Relaxed structures from a DFT study of a regular Ga-O bond near the interface of amorphous Al2O3 on amorphous In3GaZn2O8

They can include metastable forms and reference structures, such as a clean host or a free molecule. Learned potentials proposed many of the starting structures, and made any amorphous part.

A reaction's end (Al52Ga10H3In30NO158Zn20), relaxed in r2SCAN:
274
Lattice="11 0 0 0 11 0 0 0 26.1985" pbc="T T T"
O 7.556 9.481 0.237
O 0.349 10.074 0.2
In 8.257 3.527 0.389
In 2.566 3.74 0.637
O 5.56 7.167 0.628
Zn 6.96 0.244 0.81
Zn 3.617 0.335 0.77
O 9.241 5.187 1.004
Ga 5.742 5.273 1.042
O 5.988 3.193 1.145
In 3.48 7.451 1.094
In 9.412 9.116 1.064
O 1.329 7.739 1.154
O 3.865 5.215 1.414
In 0.101 6.037 1.4
Zn 0.055 2.417 1.618
O 9.187 2.241 1.703
O 3.283 9.671 1.729
O 3.302 2.029 1.914
Zn 1.348 9.723 1.951
O 1.052 3.97 2.259
O 5.858 0.108 2.422
O 9.451 7.5 2.392
O 0.869 0.789 2.561
O 8.858 10.524 2.558
O 6.54 5.626 2.747
Zn 8.473 5.73 2.709
In 5.342 2.12 2.781
O 3.94 7.256 3.16
Zn 4.12 5.175 3.417
Ga 10.327 0.093 3.503
Ga 2.346 1.535 3.472
Zn 8.867 2.723 3.527
O 0.568 6.503 3.598
O 0.248 9.439 3.622
In 4.286 9.445 3.56
O 7.162 1.96 3.938
O 9.445 4.497 4.003
Ga 10.2 7.735 4.1
In 7.267 10.695 4.136
O 4.709 3.513 4.2
O 6.152 8.92 4.215
O 3.542 0.35 4.274
In 0.646 4.425 4.3
Zn 2.307 7.109 4.269
In 6.419 6.875 4.55
O 10.044 1.502 4.603
O 2.648 5.276 4.815
O 1.767 2.566 4.889
O 8.546 7.12 4.987
O 2.929 8.706 5.207
Zn 1.175 9.499 5.369
O 8.855 10.159 5.545
In 6.303 2.864 5.625
O 6.861 4.979 5.661
O 10.85 8.092 5.885
Zn 4.32 0.468 6.036
O 6.354 0.485 5.986
In 8.96 4.981 6.05
In 3.125 3.876 6.191
O 5.127 6.874 6.214
O 0.11 4.833 6.295
In 9.153 1.031 6.466
Zn 1.154 1.593 6.53
O 4.494 2.344 6.596
O 8.123 2.941 6.737
In 8.883 8.401 6.81
O 1.152 10.656 6.867
Zn 0.378 6.555 7.052
In 3.866 8.2 7.079
Zn 5.868 5.459 7.291
O 10.583 2.024 7.501
O 9.355 6.424 7.642
O 4.321 10.239 7.584
O 2.107 2.831 7.754
O 1.76 7.738 7.865
O 7.143 8.709 7.899
O 4.162 4.691 8.03
In 6.442 10.742 7.999
Ga 0.898 9.451 8.205
O 8.367 0.514 8.377
In 3.995 2.503 8.677
In 7.823 2.791 8.834
O 10.149 9.141 8.793
O 5.971 1.72 8.905
O 6.817 4.852 8.905
In 0.351 3.041 9.098
O 4.383 7.905 9.158
Zn 8.648 5.604 9.253
O 9.453 3.889 9.728
Zn 2.189 7.488 9.819
In 6.544 8.024 9.772
O 1.799 9.606 9.822
In 3.936 10.014 9.794
O 3.302 0.991 9.928
In 4.716 5.269 9.99
In 9.295 0.102 10.18
O 6.064 10.048 10.183
O 10.919 1.313 10.33
O 1.738 3.856 10.4
O 8.46 7.181 10.434
Ga 10.093 8.069 10.357
Zn 1.562 0.441 10.611
O 4.538 3.295 10.682
O 0.454 6.917 10.659
O 8.017 1.74 10.807
Zn 5.97 1.83 10.873
O 3.133 6.344 11.058
O 5.965 6.473 11.154
Ga 2.897 2.917 11.548
O 9.81 9.522 11.541
In 1.327 5.385 11.923
O 3.709 9.49 11.946
In 9.16 2.989 11.963
Zn 7.795 6.426 12.217
O 2.082 1.396 12.268
In 4.47 7.446 12.316
Zn 5.705 10.274 12.303
O 5.741 1.095 12.537
O 10.796 4.003 12.543
O 7.892 4.559 12.713
O 6.214 8.53 12.768
O 2.855 4.184 12.861
O 9.984 1.398 13.307
Ga 9.884 8.949 13.324
H 3.422 1.052 13.488
Ga 0.793 1.435 13.576
O 8.637 7.587 13.558
In 2.414 9.379 13.59
O 0.578 8.328 13.741
O 3.369 7.501 14.007
O 0.883 5.659 14.089
Ga 5.833 1.722 14.305
O 5.539 3.651 14.256
Al 7.255 4.093 14.29
Al 10.996 4.183 14.279
N 3.89 1.106 14.393
Zn 3.795 4.365 14.441
O 7.672 2.367 14.495
O 1.274 10.904 14.498
In 7.098 8.682 14.632
H 4.009 0.171 14.782
O 1.004 2.824 14.774
O 9.385 9.927 14.835
O 6.397 10.646 14.833
H 3.276 1.584 15.047
Al 0.711 7.084 15.017
In 9.135 1.09 15.258
O 9.6 4.407 15.345
O 7.248 5.554 15.406
O 3.053 9.394 15.68
O 4.048 5.769 15.901
O 10.164 7.261 15.9
Al 3.636 7.638 15.852
O 5.619 7.689 15.943
Al 8.933 5.954 15.995
Al 1.779 10.505 16.215
O 5.531 1.645 16.293
O 3.07 3.502 16.32
O 1.923 6.904 16.252
Al 9.727 8.98 16.342
Al 5.751 5.878 16.444
Al 6.299 0.101 16.528
Al 1.251 2.622 16.581
O 8.046 8.482 16.636
O 10.432 2.055 16.731
Al 2.406 5.196 16.706
O 2.102 1.103 16.841
O 8.019 0.319 16.943
O 0.282 9.72 16.928
O 0.718 4.343 17.026
Al 4.606 2.904 17.081
Al 9.792 3.662 17.255
O 5.707 4.263 17.345
Al 6.527 8.275 17.526
O 5.509 9.831 17.453
O 8.89 5.243 17.632
O 8.059 2.931 17.78
O 3.854 7.761 17.866
O 6.619 6.464 17.991
Al 7.281 4.484 18.143
O 2.599 10.258 18.239
Al 7.962 1.308 18.401
Al 4.085 9.405 18.377
O 2.575 5.316 18.46
O 4.149 2.091 18.554
Al 2.54 1.121 18.731
O 1.438 2.584 18.731
Al 0.839 9.647 18.67
Al 2.698 6.98 18.95
O 10.231 3.548 19.118
Al 1.103 4.4 19.053
O 6.47 0.666 19.155
O 1.325 8.034 19.168
O 6.838 8.585 19.28
O 10.147 9.143 19.274
O 0.066 5.804 19.446
O 0.793 0.248 19.53
O 9.33 0.967 19.453
Al 10.888 1.906 19.503
Al 7.219 6.856 19.718
O 7.494 4.772 19.894
Al 9.447 5.077 19.898
Al 10.659 7.482 19.912
Al 5.053 1.585 20.009
O 8.93 6.848 20.044
O 4.53 9.389 20.16
Al 6.377 10.042 20.295
Al 9.473 10.401 20.277
O 3.312 0.892 20.454
O 3.426 6.823 20.55
O 1.842 4.33 20.88
O 5.93 6.436 20.887
O 5.908 2.871 20.987
O 7.965 10.259 21.085
O 0.456 1.943 21.244
Al 6.138 4.676 21.318
Al 4.823 7.804 21.306
Al 0.967 0.23 21.438
O 5.563 0.403 21.39
O 2.056 9.834 21.544
Al 3.775 10.487 21.506
O 9.833 4.664 21.598
Al 2.936 5.523 21.625
O 0.13 7.471 21.63
O 10.421 10.447 21.736
O 6.157 8.825 21.995
Al 1.373 3.127 22.078
O 4.356 4.613 22.206
Al 6.505 1.712 22.311
Al 1.684 8.178 22.386
Al 0.092 5.782 22.498
O 3.614 8.306 22.59
O 8.168 2.309 22.686
Al 7.549 9.605 22.667
O 7.178 4.875 22.831
O 1.872 6.324 22.786
O 2.759 2.447 23.009
Al 8.82 4.117 22.953
O 0.622 4.068 23.32
O 3.971 10.933 23.306
O 1.014 0.451 23.431
Al 10.45 10.026 23.426
Al 4.138 3.435 23.513
O 8.974 8.925 23.475
O 7.018 0.107 23.578
O 5.579 2.413 23.692
O 9.8 5.901 23.751
Al 2.646 0.893 23.882
O 0.736 8.83 23.863
O 4.983 6.443 24.097
Al 6.536 5.772 24.234
Al 4.12 7.913 24.214
Al 8.538 1.521 24.258
Al 9.228 7.394 24.408
Al 5.402 10.804 24.356
O 9.827 0.34 24.57
O 9.333 3.374 24.593
O 7.533 7.128 24.841
O 5.355 9.104 24.832
Al 0.062 3.863 24.954
O 3.997 3.4 25.299
O 2.792 8.04 25.346
Al 0.527 0.619 25.356
O 2.345 0.635 25.56
Al 5.674 2.589 25.59
O 6.58 4.617 25.577
Al 1.002 8.414 25.619
O 7.453 1.793 25.652
O 5.181 0.77 25.834
O 10.249 7.767 25.794
Al 6.525 8.216 25.831
O 0.454 2.345 25.857
O 1.013 4.965 25.959

A reaction's end (Al52Ga10H3In30NO158Zn20), relaxed in r2SCAN:
274
Lattice="11 0 0 0 11 0 0 0 26.1985" pbc="T T T"
O 7.541 9.477 0.242
O 0.334 10.064 0.206
In 8.225 3.531 0.411
O 5.533 7.157 0.615
In 2.55 3.744 0.653
Zn 6.971 0.247 0.834
Zn 3.6 0.339 0.788
O 9.222 5.193 1
Ga 5.721 5.27 1.057
In 3.462 7.453 1.111
In 9.402 9.116 1.069
O 5.967 3.193 1.155
O 1.317 7.734 1.159
O 3.846 5.218 1.424
In 0.088 6.031 1.42
Zn 0.039 2.415 1.634
O 9.172 2.245 1.702
O 3.274 9.668 1.736
O 3.285 2.039 1.912
Zn 1.341 9.729 1.958
O 1.036 3.971 2.269
O 5.842 0.11 2.423
O 9.455 7.498 2.388
O 8.841 10.543 2.532
O 0.858 0.786 2.556
O 6.528 5.637 2.75
Zn 8.458 5.746 2.713
In 5.32 2.12 2.797
O 3.941 7.26 3.17
Zn 4.117 5.191 3.431
Ga 10.302 0.089 3.509
Ga 2.323 1.549 3.47
Zn 8.858 2.754 3.523
O 0.577 6.509 3.601
O 0.236 9.444 3.612
In 4.284 9.463 3.569
O 7.158 1.986 3.917
O 9.447 4.523 3.999
Ga 10.206 7.738 4.095
In 7.255 10.71 4.124
O 4.708 3.529 4.204
O 6.15 8.922 4.217
O 3.54 0.381 4.258
In 0.653 4.432 4.316
Zn 2.312 7.122 4.291
O 10.069 1.541 4.564
In 6.407 6.882 4.573
O 2.652 5.291 4.836
O 1.779 2.588 4.89
O 8.545 7.137 4.972
O 2.927 8.736 5.195
Zn 1.172 9.521 5.362
O 8.887 10.197 5.479
In 6.304 2.879 5.622
O 6.856 5.006 5.68
O 6.312 0.502 5.921
O 10.854 8.114 5.872
Zn 4.28 0.536 6.036
In 8.965 5.009 6.046
In 3.154 3.907 6.218
O 5.09 6.866 6.229
O 0.114 4.867 6.294
In 9.216 1.069 6.431
Zn 1.171 1.625 6.531
O 4.51 2.392 6.631
O 8.145 2.958 6.686
In 8.893 8.438 6.774
O 1.135 10.687 6.854
Zn 0.387 6.587 7.051
In 3.892 8.258 7.075
Zn 5.861 5.473 7.326
O 10.604 2.102 7.486
O 9.372 6.469 7.62
O 4.297 10.29 7.555
O 2.14 2.838 7.75
O 1.789 7.777 7.833
O 7.134 8.705 7.826
In 6.436 10.757 7.914
O 4.183 4.709 8.112
Ga 0.953 9.489 8.211
O 8.376 0.48 8.262
O 5.984 1.746 8.817
In 3.983 2.551 8.767
In 7.85 2.818 8.776
O 10.192 9.188 8.791
O 6.874 4.836 8.891
In 0.442 3.065 9.116
Zn 8.679 5.637 9.226
O 4.408 8.022 9.177
O 9.521 3.932 9.674
Zn 2.28 7.507 9.761
In 6.589 8.107 9.752
O 1.855 9.624 9.828
In 4.009 10.06 9.831
O 3.364 0.992 9.986
In 9.325 0.065 10.051
In 4.796 5.167 10.094
O 6.144 10.155 10.084
O 10.906 1.314 10.237
Ga 10.162 8.094 10.344
O 1.929 3.761 10.413
O 8.513 7.239 10.38
Zn 1.566 0.479 10.566
O 0.515 6.919 10.572
Zn 6.048 1.521 10.729
O 8.094 1.729 10.659
O 4.647 3.217 10.807
O 3.212 6.389 11.02
O 6.036 6.504 11.083
O 9.876 9.553 11.519
In 9.242 3.006 11.765
In 1.366 5.354 11.78
Ga 3.065 2.842 11.855
Zn 7.861 6.457 12.125
O 3.822 9.601 12.06
O 1.872 1.404 12.207
In 4.537 7.536 12.217
O 10.905 3.919 12.414
O 6.141 1.112 12.522
O 8.066 4.592 12.603
O 6.321 8.5 12.702
Zn 5.735 10.323 12.786
O 2.861 4.387 12.871
O 9.881 1.47 13.331
Ga 9.906 9.018 13.302
O 8.739 7.582 13.513
H 3.674 1.064 13.57
Ga 0.711 1.433 13.576
In 2.468 9.403 13.62
N 3.909 2.044 13.652
Ga 5.769 2.364 13.814
O 0.616 8.411 13.758
O 5.73 4.239 14.013
O 0.754 5.717 13.975
O 3.515 7.406 14.003
Al 10.948 4.203 14.137
Zn 3.989 5.102 14.126
H 3.26 2.46 14.317
Al 7.564 4.317 14.281
O 1.357 10.966 14.519
O 7.47 2.542 14.646
In 7.132 8.439 14.629
O 0.934 2.864 14.744
O 9.389 9.973 14.832
O 6.24 10.346 14.752
Al 0.686 7.1 14.955
O 9.438 4.476 15.056
In 8.987 1.164 15.204
O 7.322 5.776 15.408
O 3.033 9.358 15.688
H 4.196 1.151 15.825
O 10.181 7.287 15.913
Al 3.639 7.625 15.894
O 4.052 5.76 15.988
Al 9.011 5.952 16.002
O 5.606 7.675 15.999
O 5.048 1.481 16.163
O 1.909 6.862 16.173
Al 1.778 10.512 16.228
Al 6.138 0.003 16.333
Al 9.733 9.006 16.319
O 2.946 3.506 16.401
Al 5.786 5.867 16.428
Al 1.209 2.628 16.526
O 10.357 2.044 16.689
Al 2.345 5.179 16.693
O 8.054 8.537 16.673
O 7.771 0.437 16.818
O 2.092 1.118 16.855
O 0.273 9.736 16.942
Al 4.462 2.98 17.12
O 0.594 4.315 17.051
O 5.754 4.179 17.228
Al 9.771 3.568 17.408
Al 6.527 8.281 17.537
O 5.467 9.829 17.459
O 8.89 5.157 17.576
O 8.028 2.888 17.87
O 3.803 7.754 17.881
O 6.614 6.409 18.007
Al 7.269 4.462 18.149
O 2.577 10.257 18.24
Al 7.873 1.24 18.39
Al 4.058 9.392 18.402
O 2.509 5.308 18.453
O 4.142 2.126 18.593
Al 0.814 9.628 18.683
Al 2.508 1.121 18.753
O 1.386 2.56 18.781
Al 2.672 6.958 18.974
Al 1.071 4.371 19.085
O 6.42 0.624 19.201
O 10.182 3.497 19.209
O 1.296 8.006 19.171
O 6.802 8.556 19.292
O 10.127 9.108 19.288
O 9.296 0.885 19.387
O 0.018 5.765 19.467
O 0.768 0.218 19.565
Al 10.852 1.853 19.553
Al 7.189 6.826 19.733
O 7.478 4.752 19.903
Al 10.635 7.452 19.925
Al 5.03 1.56 20.044
Al 9.413 5.05 19.973
O 8.9 6.822 20.061
O 4.5 9.361 20.178
Al 6.341 10.012 20.328
Al 9.442 10.358 20.288
O 3.3 0.863 20.453
O 3.401 6.791 20.567
O 1.813 4.309 20.901
O 5.9 6.403 20.897
O 5.895 2.845 21.01
O 7.936 10.238 21.1
O 0.413 1.912 21.285
Al 6.108 4.648 21.346
Al 4.799 7.773 21.329
O 5.529 0.375 21.427
Al 0.931 0.2 21.478
Al 3.748 10.459 21.53
O 9.812 4.644 21.65
O 0.113 7.44 21.641
O 2.027 9.812 21.555
Al 2.91 5.499 21.652
O 10.382 10.422 21.755
O 6.141 8.797 21.997
Al 1.342 3.104 22.102
O 4.33 4.581 22.216
Al 6.487 1.681 22.339
Al 1.66 8.161 22.406
Al 0.077 5.765 22.541
O 3.592 8.302 22.596
O 8.148 2.292 22.708
Al 7.522 9.587 22.688
O 7.155 4.861 22.847
O 1.857 6.311 22.812
O 2.735 2.421 23.016
Al 8.787 4.093 22.989
O 0.613 4.056 23.346
O 3.94 10.911 23.328
O 0.991 0.425 23.444
Al 4.112 3.408 23.528
O 8.948 8.908 23.492
Al 10.42 10.008 23.451
O 6.993 0.092 23.59
O 5.555 2.393 23.708
O 9.786 5.887 23.788
Al 2.62 0.874 23.902
O 0.711 8.811 23.872
O 4.963 6.44 24.061
Al 6.508 5.768 24.246
Al 4.104 7.909 24.224
Al 8.526 1.518 24.286
Al 9.206 7.38 24.434
Al 5.377 10.8 24.377
O 9.806 0.328 24.589
O 9.312 3.359 24.613
O 5.343 9.095 24.834
O 7.509 7.119 24.852
Al 0.039 3.859 24.98
O 3.974 3.392 25.308
Al 0.505 0.611 25.381
O 2.776 8.037 25.352
O 2.32 0.627 25.578
Al 5.65 2.58 25.607
O 6.552 4.61 25.582
Al 0.987 8.404 25.632
O 7.432 1.787 25.668
O 5.157 0.766 25.847
O 10.232 7.765 25.805
Al 6.51 8.215 25.843
O 0.432 2.338 25.868
O 0.996 4.963 25.971

A reaction's end (Al52Ga10H3In30NO158Zn20), relaxed in HSE06:
274
Lattice="11 0 0 0 11 0 0 0 26.1985" pbc="T T T"
O 7.554 9.486 0.231
O 0.345 10.08 0.192
In 8.262 3.543 0.38
In 2.594 3.759 0.645
O 5.548 7.2 0.608
Zn 6.949 0.246 0.792
Zn 3.619 0.35 0.762
O 9.264 5.182 1.012
Ga 5.753 5.315 1.033
O 6.009 3.21 1.126
In 3.478 7.474 1.081
O 1.326 7.73 1.127
In 9.399 9.11 1.057
O 3.883 5.231 1.407
In 0.115 6.029 1.392
Zn 0.067 2.424 1.599
O 9.195 2.272 1.697
O 3.282 9.682 1.732
O 3.313 2.04 1.917
Zn 1.345 9.731 1.937
O 1.069 3.976 2.258
O 5.87 0.141 2.416
O 9.471 7.507 2.378
O 0.875 0.805 2.564
O 8.867 10.514 2.56
O 6.549 5.674 2.734
Zn 8.488 5.737 2.709
In 5.374 2.142 2.756
O 3.92 7.268 3.137
Zn 4.123 5.169 3.412
Ga 10.334 0.098 3.488
Ga 2.359 1.542 3.474
Zn 8.878 2.71 3.53
O 0.57 6.5 3.586
O 0.257 9.45 3.618
In 4.263 9.439 3.566
O 7.167 1.962 3.947
O 9.449 4.494 4.006
Ga 10.21 7.742 4.085
In 7.261 10.706 4.137
O 4.737 3.505 4.171
O 6.137 8.939 4.187
O 3.514 0.328 4.286
In 0.65 4.432 4.292
Zn 2.313 7.093 4.265
In 6.437 6.902 4.547
O 10.038 1.48 4.61
O 2.663 5.26 4.82
O 1.77 2.573 4.888
O 8.545 7.141 4.964
O 2.925 8.688 5.211
Zn 1.18 9.5 5.372
In 6.299 2.878 5.612
O 8.817 10.177 5.573
O 6.867 4.988 5.654
O 10.835 8.104 5.869
Zn 4.332 0.487 6.031
O 6.351 0.5 5.992
In 8.96 4.975 6.038
In 3.095 3.879 6.219
O 5.151 6.905 6.204
O 0.107 4.855 6.268
In 9.142 1.044 6.477
Zn 1.143 1.6 6.535
O 4.493 2.373 6.592
O 8.103 2.946 6.742
In 8.875 8.406 6.793
O 1.144 10.658 6.867
Zn 0.355 6.573 7.041
In 3.87 8.203 7.069
Zn 5.861 5.464 7.277
O 10.57 2.056 7.485
O 9.331 6.425 7.613
O 4.342 10.232 7.571
O 2.106 2.829 7.774
O 1.755 7.746 7.854
O 7.162 8.735 7.905
O 4.156 4.701 8.03
In 6.452 10.757 7.995
Ga 0.893 9.456 8.204
O 8.364 0.535 8.399
In 4.001 2.503 8.676
In 7.815 2.81 8.836
O 10.153 9.132 8.784
O 5.977 1.737 8.916
O 6.801 4.869 8.905
In 0.329 3.031 9.108
O 4.391 7.903 9.129
Zn 8.638 5.615 9.24
O 9.442 3.896 9.705
In 6.533 8.027 9.746
Zn 2.154 7.5 9.815
O 1.809 9.608 9.806
In 3.936 9.998 9.761
O 3.339 0.971 9.904
In 4.701 5.288 9.979
In 9.293 0.143 10.199
O 6.046 10.033 10.177
O 10.954 1.28 10.286
O 1.689 3.881 10.409
O 8.442 7.193 10.426
Ga 10.066 8.094 10.356
Zn 1.608 0.453 10.616
O 4.502 3.318 10.672
O 0.426 6.946 10.677
O 8.027 1.777 10.822
Zn 5.951 1.849 10.883
O 3.116 6.358 11.039
O 5.934 6.506 11.139
O 9.78 9.547 11.537
Ga 2.868 2.982 11.557
In 1.288 5.411 11.918
O 3.674 9.494 11.938
In 9.115 3.011 12.027
Zn 7.764 6.469 12.225
O 2.09 1.445 12.268
In 4.436 7.462 12.302
Zn 5.673 10.271 12.266
O 5.765 1.089 12.543
O 10.768 4.014 12.553
O 7.868 4.596 12.738
O 6.158 8.535 12.807
O 2.838 4.248 12.862
O 9.997 1.428 13.326
Ga 9.868 8.985 13.328
H 3.432 1.068 13.498
Ga 0.807 1.465 13.583
O 8.603 7.649 13.556
In 2.408 9.382 13.602
O 0.562 8.365 13.753
O 3.363 7.517 14.006
O 0.835 5.699 14.061
Ga 5.848 1.715 14.31
O 5.532 3.647 14.265
Al 7.234 4.111 14.307
Al 10.989 4.207 14.284
N 3.903 1.105 14.4
Zn 3.791 4.368 14.446
O 7.683 2.391 14.479
O 1.299 10.931 14.491
In 7.069 8.713 14.642
H 4.021 0.169 14.778
O 1.011 2.859 14.777
O 9.396 9.97 14.839
O 6.412 10.679 14.86
Al 0.694 7.107 15.014
H 3.297 1.579 15.062
In 9.136 1.119 15.266
O 9.605 4.43 15.362
O 7.245 5.563 15.426
O 3.043 9.402 15.682
O 4.048 5.786 15.908
O 10.147 7.285 15.896
Al 3.625 7.647 15.851
Al 8.93 5.968 16.007
O 5.616 7.704 15.953
O 1.914 6.904 16.237
Al 1.778 10.524 16.214
O 5.541 1.669 16.3
O 3.075 3.522 16.325
Al 9.721 9.008 16.331
Al 5.746 5.899 16.458
Al 6.309 0.129 16.555
Al 1.25 2.644 16.585
O 8.038 8.522 16.63
O 10.431 2.084 16.724
Al 2.41 5.212 16.715
O 2.097 1.123 16.839
O 8.03 0.357 16.95
O 0.28 9.737 16.924
O 0.725 4.362 17.032
Al 4.611 2.925 17.084
Al 9.799 3.686 17.259
O 5.708 4.286 17.356
Al 6.527 8.294 17.527
O 5.509 9.848 17.456
O 8.898 5.266 17.644
O 8.067 2.962 17.788
O 3.841 7.779 17.862
O 6.627 6.483 17.991
Al 7.285 4.512 18.145
O 2.597 10.28 18.231
Al 7.97 1.34 18.406
Al 4.08 9.421 18.368
O 2.571 5.338 18.465
O 4.151 2.108 18.553
Al 2.542 1.14 18.727
O 1.441 2.602 18.73
Al 0.838 9.667 18.664
Al 2.693 7.001 18.954
O 6.474 0.692 19.144
O 10.243 3.571 19.119
Al 1.099 4.42 19.052
O 1.325 8.056 19.167
O 6.83 8.595 19.28
O 10.153 9.165 19.272
O 0.069 5.827 19.447
O 0.794 0.267 19.528
O 9.339 0.995 19.452
Al 10.897 1.928 19.504
Al 7.22 6.87 19.72
O 7.494 4.801 19.894
Al 9.45 5.103 19.891
Al 10.661 7.504 19.91
Al 5.058 1.603 20.004
O 8.933 6.87 20.036
O 4.526 9.409 20.15
Al 6.375 10.057 20.288
Al 9.482 10.427 20.268
O 3.317 0.909 20.444
O 3.43 6.84 20.547
O 1.844 4.352 20.881
O 5.933 6.455 20.892
O 5.909 2.892 20.986
O 7.968 10.279 21.064
O 0.47 1.96 21.24
Al 6.141 4.695 21.323
Al 4.825 7.826 21.296
Al 0.97 0.247 21.434
O 5.569 0.426 21.377
O 2.06 9.855 21.542
Al 3.777 10.507 21.493
O 9.834 4.687 21.589
Al 2.938 5.543 21.624
O 0.132 7.492 21.624
O 10.422 10.471 21.729
O 6.156 8.858 21.973
Al 1.376 3.15 22.076
O 4.354 4.631 22.213
Al 6.513 1.734 22.307
Al 1.684 8.197 22.379
Al 0.091 5.803 22.484
O 3.615 8.323 22.58
Al 7.548 9.636 22.646
O 8.17 2.343 22.686
O 7.177 4.897 22.834
O 1.869 6.345 22.776
O 2.755 2.472 23.016
Al 8.83 4.161 22.957
O 0.617 4.089 23.313
O 3.973 10.96 23.287
O 1.017 0.467 23.42
Al 10.445 10.041 23.413
Al 4.142 3.448 23.513
O 8.967 8.948 23.453
O 7.016 0.131 23.554
O 5.579 2.425 23.688
O 9.785 5.925 23.725
Al 2.646 0.908 23.871
O 0.732 8.849 23.853
O 4.988 6.476 24.093
Al 8.557 1.561 24.249
Al 6.535 5.799 24.231
Al 4.119 7.94 24.206
Al 5.404 10.834 24.331
Al 9.224 7.42 24.385
O 9.829 0.358 24.549
O 9.344 3.397 24.59
O 7.532 7.158 24.823
O 5.355 9.135 24.811
Al 0.08 3.851 24.949
Al 0.532 0.616 25.337
O 4.009 3.412 25.299
O 2.792 8.064 25.338
O 2.348 0.632 25.544
O 7.462 1.817 25.634
Al 5.683 2.596 25.582
O 6.597 4.662 25.586
Al 0.994 8.429 25.608
O 5.189 0.782 25.821
O 0.452 2.333 25.841
O 10.239 7.794 25.771
Al 6.517 8.239 25.806
O 1.027 4.941 25.964
